Relaxed point defects in Li3Ga6N7 (R-3m)

Each is one defect in a periodic cell, named by the atoms that it adds and removes. Nearby atoms may have rearranged, and its site needn't be the most stable one. Unless it was free, the lattice is the bulk crystal's, which may come from another functional.

Li in place of one N atom (Ga42Li22N48, charge -2), loosely relaxed in r2SCAN:
112
Lattice="-6.4768 -5.609 0 1.6192 -8.4136 0 -3.2384 -1.8697 18.4549" pbc="T T T"
N -4.806 -8.378 0.015
N -1.634 -8.4 0.009
N 1.607 -8.395 0.002
N -0.023 -5.581 0.028
N -3.276 -11.2 0.138
N -1.561 -2.772 0.14
N -3.246 -5.562 0.237
Li -0.063 -7.443 0.432
Li -4.859 -10.261 0.524
Li -1.617 -10.287 0.527
Li -3.227 -7.428 0.532
Li -4.87 -4.667 0.54
Li -1.621 -4.657 0.543
Li 0.075 -1.818 0.457
Ga -1.624 -8.401 2.048
Ga -6.485 -5.591 2.034
Ga -3.253 -11.203 2.1
Ga -4.838 -8.383 2.052
Ga -3.245 -5.576 2.122
Ga -0.015 -5.594 2.052
Ga -1.584 -2.783 2.093
N -1.613 -10.264 2.621
N -4.885 -10.248 2.618
N -3.228 -7.483 2.643
N -0.009 -7.466 2.587
N -6.445 -7.441 2.622
N -4.901 -4.65 2.66
N -1.599 -4.646 2.665
Ga -4.868 -10.266 4.635
Ga -1.617 -10.271 4.64
Ga -6.467 -7.461 4.641
Ga -3.238 -7.478 4.645
Ga 0.001 -7.474 4.618
Ga -4.875 -4.662 4.649
Ga -1.611 -4.662 4.651
N -3.241 -11.202 5.146
N -1.61 -8.404 5.15
N -3.241 -5.601 5.143
N -1.611 -2.789 5.149
N -4.857 -8.406 5.165
N -6.486 -5.601 5.166
N 0.007 -5.615 5.15
Ga -6.472 -11.244 7.165
Ga -3.239 -11.215 7.177
Ga -4.864 -8.419 7.19
Ga -1.621 -8.418 7.168
Ga -6.479 -5.617 7.19
Ga -3.233 -5.608 7.165
Ga -1.611 -2.803 7.181
N -4.867 -10.293 7.748
N -1.622 -10.282 7.737
N -3.239 -7.476 7.74
N -4.856 -4.673 7.743
N -1.612 -4.68 7.723
N -6.485 -13.098 7.767
N -6.479 -7.478 7.754
Li -4.839 -12.191 9.237
Li -6.489 -9.506 9.192
Li -3.284 -9.316 9.243
Li -0.064 -9.329 9.206
Li -1.645 -6.599 9.23
Li -4.76 -6.532 9.218
Li -3.219 -3.722 9.23
N -4.806 -8.472 10.614
N -1.668 -2.86 10.595
N -3.234 -11.251 10.726
N -6.484 -11.227 10.713
N -1.616 -8.433 10.686
N -3.251 -5.654 10.684
N -6.482 -5.645 10.697
Ga -6.479 -7.577 11.113
Ga -6.485 -13.106 11.277
Ga -4.853 -10.308 11.282
Ga -1.612 -10.298 11.264
Ga -3.241 -7.51 11.298
Ga -4.861 -4.71 11.282
Ga -1.653 -4.695 11.269
N -6.474 -7.716 13.049
N -6.48 -13.108 13.289
N -8.145 -10.314 13.302
N -4.846 -10.346 13.328
N -1.588 -10.288 13.308
N -3.251 -7.507 13.32
N -4.881 -4.711 13.305
Ga -6.496 -5.88 13.656
Ga -6.534 -11.227 13.777
Ga -3.172 -11.239 13.779
Ga -4.869 -8.464 13.846
Ga -8.072 -8.447 13.84
Ga -1.616 -8.419 13.889
Ga -3.267 -5.639 13.894
Li -4.848 -12.418 15.035
N -6.418 -11.285 15.869
N -3.277 -11.328 15.888
N -1.746 -8.46 15.906
N -4.916 -8.368 15.852
N -8.034 -8.339 15.853
Ga -6.47 -6.727 15.89
N -3.087 -5.601 15.908
Ga -1.631 -10.334 16.396
Ga -7.99 -10.228 16.403
Ga -4.853 -10.22 16.427
Ga -3.295 -7.465 16.413
Ga -6.495 -13.289 16.507
Ga -4.834 -4.903 16.547
Li -7.917 -8.273 17.841
Li -5.052 -8.271 17.843
Li -8.134 -14.016 17.994
Li -6.459 -11.252 17.966
Li -3.249 -11.251 17.968
Li -3.169 -5.587 18.001
Li -6.48 -5.631 18.096

Li in place of one N atom (Ga42Li22N48, charge -4), loosely relaxed in r2SCAN:
112
Lattice="-6.4768 -5.609 0 1.6192 -8.4136 0 -3.2384 -1.8697 18.4549" pbc="T T T"
N -4.842 -8.438 0.007
N -1.62 -8.446 0.006
N -0.011 -5.618 0.02
N 0.003 -0.017 -0.002
N -3.258 -11.235 0.23
N -1.585 -2.823 0.226
N -3.241 -5.668 0.287
Li -0.008 -7.5 0.379
Li -4.867 -10.292 0.495
Li -1.613 -10.327 0.495
Li -3.236 -7.53 0.502
Li -4.851 -4.699 0.526
Li 0.032 -1.871 0.474
Li -1.629 -4.69 0.563
Ga -4.854 -8.434 2.039
Ga -1.611 -8.448 2.029
Ga -6.472 -5.617 2.021
Ga -0.01 -5.63 2.034
Ga -3.244 -11.232 2.113
Ga -3.245 -5.65 2.148
Ga -1.597 -2.818 2.113
N -0.004 -7.5 2.602
N -4.902 -10.285 2.657
N -1.609 -10.28 2.687
N -3.23 -7.56 2.67
N -6.435 -7.463 2.654
N -4.89 -4.696 2.703
N -1.6 -4.704 2.704
Ga -4.872 -10.289 4.644
Ga -6.462 -7.479 4.645
Ga -0.001 -7.494 4.622
Ga -1.613 -10.287 4.657
Ga -3.237 -7.512 4.652
Ga -4.872 -4.688 4.665
Ga -1.608 -4.692 4.666
N -3.241 -11.222 5.179
N -4.857 -8.429 5.198
N -1.606 -8.42 5.193
N -6.49 -5.619 5.195
N -3.239 -5.632 5.177
N 0.01 -5.641 5.191
N -1.604 -2.814 5.18
Ga -6.473 -11.241 7.201
Ga -3.238 -11.221 7.193
Ga -4.859 -8.423 7.208
Ga -1.613 -8.426 7.203
Ga -6.475 -5.617 7.206
Ga -3.234 -5.619 7.192
Ga -1.61 -2.813 7.198
N -1.616 -4.684 7.749
N -6.478 -13.1 7.789
N -4.862 -10.294 7.771
N -1.618 -10.294 7.755
N -6.477 -7.483 7.767
N -3.238 -7.486 7.766
N -4.855 -4.677 7.758
Li -6.45 -14.924 9.247
Li -6.474 -9.395 9.246
Li -3.253 -3.702 9.243
Li -4.859 -12.16 9.257
Li -3.273 -9.312 9.266
Li -1.636 -6.591 9.258
Li -4.812 -6.515 9.263
N -4.832 -8.412 10.64
N -1.62 -8.384 10.641
N -6.479 -5.594 10.644
N -3.254 -5.61 10.637
N -1.63 -2.793 10.607
N -6.48 -11.182 10.658
N -3.23 -11.193 10.667
Ga -1.602 -10.245 11.237
Ga -6.472 -7.485 11.223
Ga -1.653 -4.652 11.234
Ga -6.479 -13.06 11.27
Ga -4.857 -10.268 11.277
Ga -3.241 -7.464 11.29
Ga -4.865 -4.657 11.276
N -6.503 -13.013 13.229
N -1.552 -10.2 13.241
N -6.465 -7.562 13.175
N -4.855 -4.614 13.24
N -1.705 -4.632 13.227
N -4.851 -10.309 13.283
N -3.258 -7.464 13.289
Ga -6.595 -11.137 13.762
Ga -3.115 -11.145 13.767
Ga -8.083 -8.398 13.842
Ga -4.857 -8.437 13.858
Ga -1.601 -8.344 13.87
Ga -3.29 -5.589 13.863
Ga -6.491 -5.719 13.962
Li -4.864 -11.985 14.956
N -6.452 -11.083 15.775
N -3.244 -11.127 15.795
N -8.149 -8.467 15.826
N -4.85 -8.405 15.853
N -1.654 -8.399 15.86
N -3.184 -5.631 15.855
Ga -6.509 -7.136 16.147
Ga -6.166 -13.457 16.261
Ga -5.159 -5.016 16.267
Ga -8.079 -10.292 16.367
Ga -1.625 -10.276 16.355
Ga -4.853 -10.199 16.441
Ga -3.25 -7.473 16.382
Li -6.467 -11.373 17.849
Li -8.013 -13.983 17.908
Li -3.232 -11.374 17.852
Li -7.981 -8.36 17.879
Li -4.982 -8.32 17.91
Li -3.306 -5.578 17.916
Li -6.473 -5.686 18.127

Li in place of one N atom (Ga42Li22N48, charge +1, atomic moments summing to 0.7 μB), loosely relaxed in r2SCAN:
112
Lattice="-6.4768 -5.609 0 1.6192 -8.4136 0 -3.2384 -1.8697 18.4549" pbc="T T T"
Li -0.014 -7.475 0.44
Li -0.002 -1.871 0.449
Li -4.86 -10.285 0.46
Li -1.624 -10.283 0.464
Li -3.24 -7.478 0.459
Li -4.859 -4.676 0.45
Li -1.619 -4.671 0.463
Ga -3.241 -11.226 2.03
Ga -4.857 -8.417 2.022
Ga -1.629 -8.418 2.021
Ga -6.491 -5.604 1.992
Ga -3.234 -5.611 2.023
Ga -0.005 -5.609 2.019
Ga -1.619 -2.798 2.033
N -4.862 -10.286 2.54
N -1.628 -10.285 2.545
N -6.476 -7.47 2.514
N -3.244 -7.477 2.542
N -0.02 -7.474 2.505
N -4.865 -4.683 2.512
N -1.62 -4.665 2.543
Ga -4.841 -10.32 4.6
Ga -1.625 -10.31 4.606
Ga -3.24 -7.479 4.605
Ga 0.005 -7.51 4.584
Ga -6.373 -7.357 4.56
Ga -4.894 -4.835 4.556
Ga -1.579 -4.628 4.603
N -3.246 -11.328 5.083
N -4.84 -8.453 5.101
N -1.654 -8.444 5.1
N -3.182 -5.595 5.091
N 0.003 -5.605 5.096
N -1.551 -2.73 5.08
Li -6.506 -5.579 6.395
Ga -3.268 -11.263 7.118
Ga -6.463 -11.242 7.116
Ga -4.853 -8.385 7.121
Ga -1.592 -8.437 7.123
Ga -3.247 -5.61 7.111
Ga -1.594 -2.776 7.108
N -6.433 -13.12 7.738
N -4.864 -10.262 7.719
N -1.643 -10.317 7.705
N -3.208 -7.478 7.721
N -6.474 -7.4 7.699
N -4.924 -4.724 7.707
N -1.615 -4.661 7.697
Ga -6.478 -5.616 8.554
Li -6.534 -9.375 9.148
Li -3.197 -3.78 9.146
Li -3.25 -9.351 9.192
Li -1.604 -6.496 9.15
Li -4.865 -11.535 9.287
Li -0.545 -9.673 9.278
Li -4.311 -6.835 9.277
N -6.477 -5.612 10.546
N -6.457 -11.188 10.691
N -3.275 -11.2 10.711
N -1.621 -8.455 10.713
N -4.825 -8.393 10.706
N -3.223 -5.64 10.686
N -1.656 -2.8 10.689
Ga -6.505 -13.068 11.223
Ga -6.485 -7.507 11.225
Ga -4.834 -4.662 11.225
Ga -1.624 -4.671 11.267
Ga -1.663 -10.311 11.355
Ga -4.869 -10.232 11.354
Ga -3.2 -7.495 11.352
N -6.467 -13.095 13.262
N -8.101 -10.282 13.3
N -4.868 -10.271 13.344
N -1.631 -10.294 13.347
N -6.482 -7.463 13.265
N -3.23 -7.478 13.344
N -4.876 -4.683 13.264
Ga -6.487 -11.229 13.814
Ga -3.254 -11.235 13.833
Ga -8.086 -8.417 13.816
Ga -4.866 -8.398 13.834
Ga -1.602 -8.417 13.831
Ga -6.48 -5.61 13.826
Ga -3.245 -5.599 13.816
N -6.482 -11.226 15.849
N -3.243 -11.225 15.857
N -8.089 -8.414 15.851
N -4.862 -8.409 15.858
N -1.614 -8.411 15.856
N -6.477 -5.609 15.854
N -3.243 -5.601 15.851
Ga -6.476 -13.087 16.401
Ga -8.098 -10.283 16.388
Ga -4.867 -10.284 16.385
Ga -1.621 -10.284 16.379
Ga -6.48 -7.474 16.4
Ga -3.24 -7.471 16.384
Ga -4.863 -4.675 16.402
Li -8.1 -14.022 17.941
Li -6.48 -11.219 17.947
Li -3.245 -11.217 17.941
Li -8.097 -8.415 17.944
Li -4.86 -8.411 17.943
Li -3.239 -5.609 17.947
Li -6.477 -5.608 17.958
N -6.479 -13.089 18.424
N -8.097 -10.284 18.42
N -4.866 -10.286 18.413
N -1.625 -10.283 18.407
N -6.477 -7.477 18.423
N -3.24 -7.474 18.414
N -4.861 -4.672 18.425

Li in place of one N atom (Ga42Li22N48, charge +3, atomic moments summing to 0.4 μB), loosely relaxed in r2SCAN:
112
Lattice="-6.4768 -5.609 0 1.6192 -8.4136 0 -3.2384 -1.8697 18.4549" pbc="T T T"
N -3.264 -11.238 0.005
N 0.032 -5.655 0.04
N -1.629 -8.396 0.068
N -3.23 -5.563 0.071
N -1.544 -2.722 0.228
N -4.94 -8.34 0.255
Li -4.858 -10.272 0.529
Li -1.667 -10.272 0.536
Li -3.252 -7.477 0.622
Li -4.83 -4.663 0.613
Li -1.599 -4.629 0.565
Li 0.04 -7.521 0.656
Li 0 -1.785 0.871
Ga -3.248 -11.196 2.098
Ga -1.634 -8.425 2.118
Ga -3.205 -5.61 2.13
Ga 0.007 -5.592 2.122
Ga -1.642 -2.792 2.14
Ga -4.859 -8.425 2.171
N -4.853 -10.314 2.694
N -1.656 -10.274 2.692
N -3.22 -7.469 2.696
N -0.038 -7.457 2.694
Ga -6.465 -5.601 2.671
N -1.607 -4.673 2.687
N -4.811 -4.636 2.682
N -6.493 -7.502 2.812
Ga -4.839 -10.312 4.697
Ga -1.626 -10.278 4.687
Ga -3.233 -7.499 4.684
Ga -1.61 -4.661 4.684
Ga -4.777 -4.617 4.733
Ga -6.503 -7.54 4.781
Ga -0.064 -7.45 4.754
N -6.457 -5.585 5.083
N -4.849 -8.442 5.205
N -3.21 -5.629 5.195
N 0 -5.593 5.233
N -3.211 -11.197 5.306
N -1.626 -8.442 5.287
N -1.666 -2.813 5.304
Ga -3.206 -5.668 7.148
Ga -6.426 -5.594 7.114
Ga -6.476 -11.219 7.21
Ga -4.872 -8.429 7.154
Ga -3.242 -11.232 7.316
Ga -1.611 -8.438 7.286
Ga -1.627 -2.838 7.308
N -6.433 -13.103 7.772
N -6.476 -7.453 7.766
N -3.252 -7.499 7.805
N -4.826 -4.714 7.802
N -4.866 -10.28 7.863
N -1.627 -4.715 7.875
N -1.618 -10.315 8.134
Li -6.366 -9.468 9.145
Li -3.561 -9.036 9.103
Li -4.869 -6.609 9.089
Li -7.72 -6.247 9.079
Li -3.255 -4.271 9.105
Li -5.022 -12.206 9.17
Li -1.596 -6.633 9.182
Ga -1.612 -10.262 10.324
N -4.848 -8.399 10.562
N -1.622 -8.371 10.603
N -6.491 -5.586 10.629
N -6.484 -11.231 10.665
N -3.257 -5.614 10.762
N -3.204 -11.197 11.02
N -1.641 -2.798 11.015
Ga -6.505 -13.102 11.246
Ga -4.943 -10.21 11.209
Ga -3.242 -7.523 11.24
Ga -6.38 -7.429 11.191
Ga -1.613 -4.751 11.185
Ga -4.893 -4.728 11.204
Ga -3.159 -11.104 13.056
Ga -8.147 -8.335 13.054
N -6.483 -13.065 13.223
N -4.854 -10.21 13.215
N -6.435 -7.47 13.204
N -3.285 -7.485 13.234
N -4.906 -4.639 13.448
N -8.064 -10.273 13.465
N -1.598 -10.213 13.641
Ga -3.256 -5.648 13.691
Ga -6.331 -11.243 13.777
Ga -1.639 -8.278 13.779
Ga -6.587 -5.678 13.784
Ga -4.879 -8.404 13.881
Ga -1.614 -10.252 15.58
Ga -8.013 -10.182 15.579
Ga -4.94 -4.571 15.597
N -6.391 -11.195 15.815
N -1.638 -8.305 15.835
N -6.536 -5.613 15.81
N -3.241 -5.538 15.816
N -4.868 -8.369 15.886
N -3.173 -11.191 16.112
N -8.156 -8.395 16.128
Ga -6.482 -13.045 16.443
Ga -3.261 -7.393 16.446
Ga -4.8 -10.246 16.452
Ga -6.519 -7.464 16.461
Li -3.232 -3.836 17.126
Li -8.106 -14.086 17.848
Li -6.638 -11.075 17.903
Li -6.322 -5.507 17.922
Li -3.354 -11.305 17.989
Li -7.98 -8.499 18.004
Li -4.856 -8.403 18.049
Li -3.23 -5.578 18.085

Li in place of one N atom (Ga42Li22N48, charge -1, atomic moments summing to 0.7 μB), loosely relaxed in r2SCAN:
112
Lattice="-6.4768 -5.609 0 1.6192 -8.4136 0 -3.2384 -1.8697 18.4549" pbc="T T T"
N -4.81 -8.382 0.015
N -1.633 -8.408 0.009
N 1.605 -8.404 0.003
N -0.022 -5.588 0.03
N -3.273 -11.211 0.11
N -1.573 -2.789 0.103
N -3.246 -5.558 0.196
Li -0.06 -7.453 0.439
Li -4.857 -10.267 0.518
Li -1.619 -10.295 0.518
Li -3.229 -7.434 0.519
Li -4.872 -4.669 0.53
Li -1.621 -4.663 0.531
Li 0.064 -1.828 0.458
Ga -4.838 -8.386 2.049
Ga -1.625 -8.405 2.044
Ga -6.486 -5.595 2.033
Ga -3.251 -11.211 2.088
Ga -3.245 -5.577 2.096
Ga -0.014 -5.599 2.053
Ga -1.591 -2.793 2.08
N -4.879 -10.254 2.608
N -1.614 -10.27 2.608
N -3.23 -7.478 2.63
N -0.009 -7.471 2.586
N -6.454 -7.45 2.607
N -4.897 -4.657 2.647
N -1.603 -4.652 2.651
Ga -4.866 -10.269 4.625
Ga -1.616 -10.272 4.627
Ga -6.469 -7.459 4.626
Ga -3.239 -7.473 4.635
Ga 0.003 -7.478 4.615
Ga -4.876 -4.665 4.64
Ga -1.614 -4.663 4.641
N -3.238 -11.204 5.145
N -1.613 -8.405 5.149
N -3.242 -5.599 5.145
N 0.005 -5.616 5.147
N -1.61 -2.789 5.145
N -4.859 -8.407 5.157
N -6.484 -5.603 5.174
Ga -6.477 -11.243 7.153
Ga -3.231 -11.213 7.163
Ga -4.863 -8.418 7.174
Ga -1.62 -8.412 7.161
Ga -6.476 -5.612 7.21
Ga -3.238 -5.597 7.156
Ga -1.603 -2.8 7.161
N -1.616 -10.28 7.749
N -3.24 -7.471 7.749
N -1.613 -4.674 7.73
N -6.485 -13.093 7.787
N -4.865 -10.292 7.755
N -6.475 -7.479 7.784
N -4.855 -4.664 7.768
Li -4.839 -11.956 9.187
Li -6.492 -9.503 9.159
Li -0.202 -9.425 9.18
Li -3.276 -9.337 9.246
Li -4.64 -6.635 9.197
Li -1.687 -6.569 9.186
Li -3.188 -3.687 9.188
N -4.808 -8.461 10.648
N -1.676 -2.847 10.621
N -6.47 -11.2 10.699
N -3.236 -11.224 10.706
N -1.626 -8.428 10.692
N -3.234 -5.658 10.681
N -6.477 -5.656 11.088
Ga -6.483 -7.647 11.153
Ga -6.552 -13.046 11.269
Ga -4.848 -10.297 11.322
Ga -1.62 -10.283 11.298
Ga -3.24 -7.504 11.331
Ga -4.779 -4.65 11.271
Ga -1.645 -4.691 11.28
N -6.474 -7.702 13.169
Ga -6.484 -5.779 13.162
N -6.497 -13.068 13.333
N -8.138 -10.303 13.303
N -4.84 -10.334 13.338
N -1.597 -10.272 13.316
N -3.249 -7.498 13.335
N -4.845 -4.677 13.339
Ga -6.528 -11.193 13.84
Ga -3.176 -11.216 13.842
Ga -4.846 -8.464 13.885
Ga -8.101 -8.447 13.867
Ga -1.615 -8.409 13.919
Ga -3.249 -5.634 13.918
Li -4.851 -12.63 14.948
N -6.427 -11.276 15.878
N -3.273 -11.323 15.892
N -1.759 -8.465 15.914
N -4.91 -8.383 15.87
N -8.047 -8.343 15.861
Ga -6.47 -6.838 15.863
N -3.078 -5.609 15.916
Ga -1.635 -10.329 16.42
Ga -7.992 -10.229 16.427
Ga -4.855 -10.248 16.433
Ga -3.295 -7.468 16.438
Ga -6.512 -13.281 16.485
Ga -4.817 -4.894 16.511
Li -7.938 -8.287 17.857
Li -5.034 -8.301 17.859
Li -8.136 -14.021 18
Li -6.46 -11.257 17.969
Li -3.252 -11.258 17.967
Li -3.172 -5.592 18.006
Li -6.484 -5.633 18.062

Li in place of one N atom (Ga42Li22N48, charge -3, atomic moments summing to 0.7 μB), loosely relaxed in r2SCAN:
112
Lattice="-6.4768 -5.609 0 1.6192 -8.4136 0 -3.2384 -1.8697 18.4549" pbc="T T T"
N -4.821 -8.403 0.012
N -1.628 -8.415 0.01
N 1.615 -8.403 -0.001
N -0.017 -5.595 0.024
N -3.265 -11.212 0.162
N -1.57 -2.789 0.158
N -3.242 -5.611 0.279
Li -0.038 -7.46 0.409
Li -4.863 -10.274 0.502
Li -1.612 -10.302 0.509
Li -3.231 -7.467 0.52
Li -4.86 -4.68 0.531
Li -1.625 -4.67 0.54
Li 0.061 -1.835 0.453
Ga -4.843 -8.403 2.042
Ga -1.618 -8.418 2.038
Ga -6.478 -5.598 2.023
Ga -0.013 -5.605 2.04
Ga -3.248 -11.212 2.094
Ga -3.243 -5.606 2.144
Ga -1.587 -2.796 2.088
N -4.889 -10.262 2.631
N -1.609 -10.271 2.641
N -0.006 -7.478 2.592
N -6.441 -7.448 2.631
N -3.228 -7.519 2.66
N -4.898 -4.662 2.677
N -1.594 -4.663 2.68
Ga -4.869 -10.274 4.633
Ga -1.613 -10.276 4.639
Ga -6.465 -7.467 4.636
Ga -3.238 -7.492 4.647
Ga 0.001 -7.481 4.615
Ga -4.875 -4.668 4.65
Ga -1.608 -4.67 4.653
N -3.239 -11.206 5.158
N -4.859 -8.415 5.18
N -1.608 -8.41 5.166
N -6.486 -5.607 5.176
N -3.24 -5.611 5.152
N 0.009 -5.624 5.165
N -1.608 -2.797 5.163
Ga -6.471 -11.242 7.177
Ga -3.24 -11.217 7.18
Ga -4.863 -8.419 7.198
Ga -1.614 -8.423 7.18
Ga -6.478 -5.617 7.192
Ga -3.232 -5.613 7.172
Ga -1.613 -2.805 7.188
N -1.624 -10.288 7.745
N -3.237 -7.48 7.747
N -4.855 -4.675 7.743
N -1.614 -4.682 7.73
N -6.48 -13.098 7.773
N -4.865 -10.292 7.759
N -6.479 -7.479 7.762
Li -6.48 -14.932 9.224
Li -4.854 -12.185 9.247
Li -6.482 -9.449 9.216
Li -1.643 -6.609 9.243
Li -4.789 -6.517 9.239
Li -3.246 -3.717 9.237
Li -3.282 -9.32 9.253
N -4.819 -8.457 10.626
N -1.651 -2.839 10.596
N -6.484 -11.22 10.695
N -3.233 -11.238 10.709
N -1.617 -8.417 10.667
N -6.484 -5.63 10.655
N -3.26 -5.643 10.667
Ga -6.476 -7.541 11.163
Ga -6.479 -13.1 11.283
Ga -4.857 -10.3 11.284
Ga -1.606 -10.281 11.25
Ga -3.243 -7.498 11.298
Ga -4.874 -4.701 11.291
Ga -1.657 -4.685 11.25
N -6.472 -7.653 13.097
N -6.483 -13.079 13.271
N -4.852 -10.338 13.314
N -1.573 -10.255 13.275
N -3.252 -7.493 13.309
N -4.887 -4.68 13.293
N -1.691 -4.681 13.265
Ga -6.571 -11.197 13.77
Ga -3.141 -11.201 13.773
Ga -8.076 -8.431 13.843
Ga -6.503 -5.831 13.846
Ga -4.866 -8.456 13.853
Ga -1.607 -8.391 13.889
Ga -3.284 -5.622 13.894
Li -4.844 -12.171 14.967
N -6.439 -11.213 15.833
N -8.088 -8.412 15.837
N -4.88 -8.403 15.85
N -3.252 -11.24 15.851
N -1.698 -8.425 15.891
N -3.144 -5.611 15.895
Ga -6.473 -6.903 16.018
Ga -6.343 -13.328 16.422
Ga -8.037 -10.26 16.388
Ga -1.619 -10.305 16.376
Ga -4.851 -10.217 16.435
Ga -3.28 -7.469 16.401
Ga -4.985 -4.922 16.458
Li -7.934 -8.302 17.846
Li -6.464 -11.288 17.928
Li -3.235 -11.282 17.928
Li -5.024 -8.289 17.868
Li -8.081 -14 17.951
Li -3.226 -5.583 17.961
Li -6.481 -5.666 18.115

Li in place of one Ga atom (Ga41Li22N49, charge -2), relaxed in r2SCAN:
112
Lattice="-6.4768 -5.609 0 1.6192 -8.4136 0 -3.2384 -1.8697 18.4549" pbc="T T T"
Li -4.851 -10.291 0.496
Li -1.617 -10.276 0.494
Li -3.248 -7.482 0.496
Li -1.619 -4.674 0.495
Li 0.126 -7.553 0.602
Li -4.982 -4.751 0.598
Li -0.004 -1.728 0.598
Ga -3.221 -11.247 2.056
Ga -4.89 -8.415 2.056
Ga -1.606 -8.389 2.056
Ga -3.255 -5.601 2.06
Ga 0.002 -5.631 2.059
Ga -1.601 -2.795 2.06
Li -6.474 -5.613 2.3
N -4.844 -10.296 2.559
N -1.618 -10.264 2.56
N -6.483 -7.546 2.577
N -3.26 -7.486 2.559
N -0.058 -7.445 2.575
N -1.618 -4.673 2.555
N -4.797 -4.644 2.576
Ga -6.48 -7.477 4.538
Ga 0.004 -7.479 4.537
Ga -4.86 -4.676 4.537
Ga -4.855 -10.283 4.595
Ga -1.621 -10.279 4.596
Ga -3.24 -7.48 4.596
Ga -1.619 -4.673 4.589
N -3.235 -11.22 5.114
N -4.857 -8.415 5.113
N -1.616 -8.412 5.114
N -6.474 -5.613 5.103
N -3.236 -5.612 5.111
N 0.003 -5.609 5.111
N -1.622 -2.806 5.113
Ga -6.474 -11.225 7.133
Ga -3.237 -11.224 7.135
Ga -4.858 -8.415 7.135
Ga -1.615 -8.417 7.136
Ga -6.475 -5.612 7.113
Ga -3.238 -5.611 7.133
Ga -1.614 -2.807 7.135
N -6.476 -13.09 7.731
N -4.86 -10.284 7.726
N -1.621 -10.286 7.727
N -6.478 -7.477 7.731
N -3.239 -7.48 7.726
N -4.86 -4.677 7.73
N -1.62 -4.676 7.725
Li -4.864 -12.168 9.193
Li -6.478 -9.347 9.198
Li -3.245 -9.348 9.197
Li -8.079 -6.535 9.195
Li -4.871 -6.535 9.19
Li -1.616 -6.546 9.199
Li -3.244 -3.749 9.199
N -6.475 -11.218 10.719
N -3.238 -11.219 10.729
N -4.856 -8.413 10.717
N -1.617 -8.412 10.729
N -6.476 -5.609 10.716
N -3.238 -5.608 10.717
N -1.616 -2.806 10.731
Ga -6.477 -13.084 11.29
Ga -4.862 -10.278 11.289
Ga -1.621 -10.281 11.292
Ga -6.476 -7.475 11.289
Ga -3.243 -7.474 11.289
Ga -4.861 -4.674 11.289
Ga -1.621 -4.676 11.29
N -6.471 -13.087 13.329
N -8.1 -10.29 13.33
N -4.865 -10.279 13.329
N -1.621 -10.283 13.334
N -6.474 -7.48 13.327
N -3.243 -7.475 13.328
N -4.862 -4.678 13.327
Ga -6.477 -11.221 13.849
Ga -3.244 -11.223 13.84
Ga -8.09 -8.419 13.841
Ga -4.854 -8.413 13.849
Ga -1.619 -8.408 13.841
Ga -3.242 -5.61 13.85
Ga -6.475 -5.616 13.85
N -3.258 -11.235 15.845
N -8.07 -8.427 15.846
N -1.62 -8.39 15.846
N -6.474 -11.22 15.884
N -4.845 -8.413 15.884
N -6.477 -5.622 15.884
N -3.244 -5.604 15.884
Ga -6.479 -13.095 16.428
Ga -8.1 -10.279 16.429
Ga -4.851 -10.282 16.429
Ga -1.619 -10.284 16.403
Ga -6.471 -7.491 16.442
Ga -3.232 -7.469 16.442
Ga -4.87 -4.674 16.441
Li -8.095 -14.043 17.954
Li -6.476 -11.219 17.979
Li -3.223 -11.21 17.955
Li -8.114 -8.406 17.955
Li -4.813 -8.437 18.025
Li -6.518 -5.637 18.022
Li -3.239 -5.562 18.023
N -1.618 -10.286 18.296
N -6.484 -13.091 18.446
N -8.093 -10.278 18.446
N -4.851 -10.289 18.446
N -6.471 -7.495 18.45
N -3.226 -7.468 18.45
N -4.873 -4.67 18.45
